Relaxed structures: P-3m1 ThCu2P2(0001) on F-43m InP(111)B

4 cells of ThCu2P2(0001) on 4 of InP(111)B, with [2-1-10] along [10-1]; the film is strained by +4.1% and +4.1% in the plane and −2.3% along its normal. The learned potential PET-MAD placed the film on the substrate, for up to three pairs of terminations. DFT then relaxed up to 6 Å on each side of the interface, with the rest of the substrate held and the rest of the film rigid, and the same atoms of each slab alone.

The interface (32 Cu, 28 In, 60 P and 16 Th atoms), relaxed in r2SCAN+rVV10:
136
Lattice="8.3241 0 0 -4.162 7.2089 0 0 0 60.48" pbc="T T F"
In 4.173 2.575 7.153
In -2.222 5.916 7.152
In 2.248 5.921 7.151
P 0.015 0.289 7.268
P -1.818 3.456 7.267
P 1.844 3.461 7.264
P 0.013 7.205 7.336
In 0.009 0.018 9.856
In -2.058 3.595 9.856
In 2.071 3.595 9.853
In 0.01 7.208 9.946
P 2.083 1.206 10.744
P 6.259 1.204 10.745
P 0.007 4.796 10.744
P 4.169 4.805 10.725
In 2.081 1.202 13.284
In 6.243 1.202 13.284
In 0 4.806 13.284
In 4.162 4.806 13.284
P 0 2.403 14.134
P 4.162 2.403 14.134
P -2.081 6.007 14.134
P 2.081 6.007 14.134
In 0 2.403 16.683
In 4.162 2.403 16.683
In -2.081 6.007 16.683
In 2.081 6.007 16.683
P 0 0 17.532
P 4.162 0 17.532
P -2.081 3.604 17.532
P 2.081 3.604 17.532
In 0 0 20.081
In 4.162 0 20.081
In -2.081 3.604 20.081
In 2.081 3.604 20.081
P 2.081 1.202 20.931
P 6.243 1.202 20.931
P 0 4.806 20.931
P 4.162 4.806 20.931
In 2.081 1.202 23.479
In 6.243 1.202 23.479
In 0 4.806 23.479
In 4.162 4.806 23.479
P -0.003 2.405 24.298
P 4.165 2.405 24.299
P -2.081 6.005 24.299
P 2.081 6.008 24.407
In -0.107 2.469 26.83
In 4.246 2.473 26.83
In -2.097 5.907 26.831
In 2.063 6.023 27.002
P 0.045 0.045 27.773
P 4.08 0.052 27.783
P 2.068 3.549 27.772
P 6.233 3.615 27.888
In 2.068 1.218 29.19
Cu 6.228 3.621 30.206
Cu 2.058 3.724 30.155
Cu 0.079 7.17 30.166
Cu 4.056 7.181 30.155
P 2.07 6.023 30.823
P -0.021 2.424 30.905
P 4.16 2.422 30.904
P -2.09 6.012 30.904
Th 6.23 1.208 32.514
Th -0.004 4.827 32.514
Th 4.14 4.828 32.51
Th 2.069 1.218 32.605
P 4.153 0.015 34.201
P 8.293 0.017 34.201
P 2.06 3.638 34.201
P 6.227 3.624 34.182
Cu -0.033 2.433 34.813
Cu 4.159 2.44 34.814
Cu -2.106 6.008 34.814
Cu 2.06 6.03 34.81
Cu -2.001 3.56 36.558
Cu 2.16 3.56 36.558
Cu -4.083 7.164 36.558
Cu 0.08 7.164 36.558
P 0.08 2.357 37.156
P 4.242 2.357 37.156
P -2.001 5.961 37.156
P 2.161 5.961 37.156
Th 2.162 1.156 38.833
Th 6.324 1.156 38.833
Th 0.081 4.76 38.833
Th 4.243 4.76 38.833
P -2.001 3.558 40.506
P 2.161 3.558 40.506
P -4.082 7.163 40.506
P 0.08 7.163 40.506
Cu 0.079 2.357 41.106
Cu 4.241 2.357 41.106
Cu -2.002 5.961 41.106
Cu 2.16 5.961 41.106
Cu -2.001 3.56 42.886
Cu 2.16 3.56 42.886
Cu -4.083 7.164 42.886
Cu 0.08 7.164 42.886
P 0.08 2.357 43.484
P 4.242 2.357 43.484
P -2.001 5.961 43.484
P 2.161 5.961 43.484
Th 2.162 1.156 45.16
Th 6.324 1.156 45.16
Th 0.081 4.76 45.16
Th 4.243 4.76 45.16
P -2.001 3.558 46.834
P 2.161 3.558 46.834
P -4.082 7.163 46.834
P 0.08 7.163 46.834
Cu 0.079 2.357 47.433
Cu 4.241 2.357 47.433
Cu -2.002 5.961 47.433
Cu 2.16 5.961 47.433
Cu -2.001 3.56 49.214
Cu 2.16 3.56 49.214
Cu -4.083 7.164 49.214
Cu 0.08 7.164 49.214
P 0.078 2.357 49.841
P 4.24 2.357 49.841
P -2.003 5.961 49.841
P 2.159 5.961 49.841
Th 2.158 1.155 51.506
Th 6.319 1.155 51.506
Th 0.077 4.76 51.506
Th 4.239 4.76 51.506
P -2.006 3.559 53.199
P 2.156 3.559 53.199
P -4.087 7.163 53.199
P 0.075 7.163 53.199
Cu 0.076 2.356 53.386
Cu 4.238 2.356 53.386
Cu -2.006 5.961 53.386
Cu 2.157 5.961 53.386

The strained slab of P-3m1 ThCu2P2(0001) alone (32 Cu, 32 P and 16 Th atoms), relaxed in r2SCAN+rVV10:
80
Lattice="8.3241 0 0 -4.162 7.2089 0 0 0 35.84" pbc="T T F"
Cu 4.122 0.039 6.491
Cu 8.284 0.039 6.491
Cu 2.041 3.643 6.491
Cu 6.203 3.643 6.491
P -0.046 2.446 6.736
P 4.115 2.446 6.736
P -2.127 6.05 6.736
P 2.034 6.05 6.736
Th 2.038 1.243 8.446
Th 6.2 1.243 8.446
Th -0.043 4.847 8.446
Th 4.119 4.847 8.446
P 4.124 0.038 10.117
P 8.286 0.038 10.117
P 2.043 3.643 10.117
P 6.205 3.642 10.117
Cu -0.014 2.428 10.726
Cu 4.148 2.428 10.727
Cu -2.095 6.032 10.727
Cu 2.067 6.033 10.726
Cu 3.78 0.237 12.458
Cu 7.942 0.237 12.458
Cu 1.699 3.841 12.458
Cu 5.862 3.841 12.458
P -0.381 2.638 13.056
P 3.781 2.638 13.056
P -2.462 6.243 13.056
P 1.7 6.243 13.056
Th 1.701 1.438 14.732
Th 5.863 1.438 14.732
Th -0.38 5.042 14.732
Th 3.782 5.042 14.732
P 3.781 0.236 16.406
P 7.943 0.236 16.406
P 1.7 3.84 16.406
P 5.862 3.84 16.406
Cu -0.382 2.639 17.005
Cu 3.78 2.639 17.005
Cu -2.463 6.243 17.005
Cu 1.699 6.243 17.005
Cu 3.78 0.237 18.786
Cu 7.942 0.237 18.786
Cu 1.699 3.841 18.786
Cu 5.862 3.841 18.786
P -0.381 2.638 19.384
P 3.781 2.638 19.384
P -2.462 6.243 19.384
P 1.7 6.243 19.384
Th 1.701 1.438 21.06
Th 5.863 1.438 21.06
Th -0.38 5.042 21.06
Th 3.782 5.042 21.06
P 3.781 0.236 22.734
P 7.943 0.236 22.734
P 1.7 3.84 22.734
P 5.862 3.84 22.734
Cu -0.382 2.639 23.333
Cu 3.78 2.639 23.333
Cu -2.463 6.243 23.333
Cu 1.699 6.243 23.333
Cu 3.78 0.237 25.113
Cu 7.942 0.237 25.113
Cu 1.699 3.841 25.113
Cu 5.862 3.841 25.113
P -0.383 2.638 25.741
P 3.779 2.638 25.741
P -2.464 6.243 25.741
P 1.698 6.243 25.741
Th 1.696 1.437 27.405
Th 5.858 1.437 27.405
Th -0.385 5.042 27.405
Th 3.777 5.042 27.405
P 3.776 0.236 29.099
P 7.938 0.236 29.099
P 1.695 3.841 29.099
P 5.857 3.841 29.099
Cu -0.386 2.638 29.286
Cu 3.776 2.638 29.286
Cu -2.467 6.242 29.286
Cu 1.696 6.242 29.286

The interface (32 Cu, 28 In, 60 P and 16 Th atoms), relaxed in r2SCAN+rVV10:
136
Lattice="8.3241 0 0 -4.162 7.2089 0 0 0 61.44" pbc="T T F"
P -2.079 6.01 6.589
In -2.077 3.839 8.157
In -3.952 7.098 8.163
In -0.203 7.091 8.164
P 6.247 1.202 8.746
In 2.088 3.614 9.048
P 2.087 1.191 9.338
P -0.014 4.817 9.337
P 4.189 4.822 9.338
In 6.242 1.203 11.527
In 2.081 1.203 11.863
In 0.002 4.806 11.863
In 4.161 4.806 11.864
P 0 2.403 12.623
P 4.162 2.403 12.623
P -2.081 6.007 12.623
P 2.081 6.007 12.623
In 0 2.403 15.172
In 4.162 2.403 15.172
In -2.081 6.007 15.172
In 2.081 6.007 15.172
P 0 0 16.021
P 4.162 0 16.021
P -2.081 3.604 16.021
P 2.081 3.604 16.021
In 0 0 18.57
In 4.162 0 18.57
In -2.081 3.604 18.57
In 2.081 3.604 18.57
P 2.081 1.202 19.42
P 6.243 1.202 19.42
P 0 4.806 19.42
P 4.162 4.806 19.42
In 2.081 1.202 21.968
In 6.243 1.202 21.968
In 0 4.806 21.968
In 4.162 4.806 21.968
P 0 2.403 22.818
P 4.162 2.403 22.818
P -2.081 6.007 22.818
P 2.081 6.007 22.818
In -0.007 2.42 25.368
In 4.149 2.457 25.387
In -2.108 5.981 25.368
In 2.089 5.975 25.37
P 4.153 -0.001 26.135
P 8.314 0.001 26.178
P -2.067 3.608 26.274
P 2.048 3.606 26.283
In 4.137 0.463 28.602
In 4.14 7.034 28.73
In -1.865 3.625 28.886
In 1.773 3.636 28.902
P 6.307 1.149 29.595
P 1.973 1.15 29.596
P 4.131 4.649 29.552
Cu 2.064 0.98 31.847
Cu 6.19 0.987 31.845
Cu 4.126 4.598 31.826
Cu -0.031 4.561 31.892
P -2.095 5.777 32.321
P 2.026 5.778 32.33
P -0.034 2.191 32.377
P 4.13 2.197 32.356
Th 2.059 3.382 34.023
Th 6.212 3.382 34.025
Th -0.026 6.986 34.013
Th 4.137 6.984 33.988
P 2.055 0.978 35.699
P 6.232 0.978 35.702
P -0.014 4.591 35.702
P 4.145 4.592 35.705
Cu 0.012 2.206 36.296
Cu 4.17 2.199 36.288
Cu -2.075 5.813 36.293
Cu 2.098 5.815 36.294
Cu 1.705 0.781 38.033
Cu 5.867 0.781 38.033
Cu -0.376 4.386 38.033
Cu 3.786 4.386 38.033
P -0.374 1.982 38.631
P 3.788 1.982 38.631
P -2.455 5.587 38.631
P 1.707 5.587 38.631
Th 1.706 3.185 40.308
Th 5.868 3.185 40.308
Th -0.374 6.79 40.308
Th 3.788 6.79 40.308
P 1.706 0.781 41.981
P 5.868 0.781 41.981
P -0.375 4.385 41.981
P 3.787 4.385 41.981
Cu -0.375 1.982 42.581
Cu 3.787 1.982 42.581
Cu -2.456 5.586 42.581
Cu 1.706 5.586 42.581
Cu 1.705 0.781 44.361
Cu 5.867 0.781 44.361
Cu -0.376 4.386 44.361
Cu 3.786 4.386 44.361
P -0.374 1.982 44.959
P 3.788 1.982 44.959
P -2.455 5.587 44.959
P 1.707 5.587 44.959
Th 1.706 3.185 46.635
Th 5.868 3.185 46.635
Th -0.374 6.79 46.635
Th 3.788 6.79 46.635
P 1.706 0.781 48.309
P 5.868 0.781 48.309
P -0.375 4.385 48.309
P 3.787 4.385 48.309
Cu -0.375 1.982 48.908
Cu 3.787 1.982 48.908
Cu -2.456 5.586 48.908
Cu 1.706 5.586 48.908
Cu 1.705 0.781 50.689
Cu 5.867 0.781 50.689
Cu -0.376 4.386 50.689
Cu 3.786 4.386 50.689
P -0.376 1.98 51.316
P 3.786 1.98 51.316
P -2.457 5.585 51.316
P 1.705 5.585 51.316
Th 1.704 3.181 52.981
Th 5.866 3.181 52.981
Th -0.377 6.785 52.981
Th 3.785 6.785 52.981
P 1.703 0.777 54.674
P 5.865 0.777 54.674
P -0.378 4.381 54.674
P 3.784 4.381 54.674
Cu -0.376 1.978 54.861
Cu 3.786 1.978 54.861
Cu -2.457 5.583 54.861
Cu 1.705 5.583 54.861
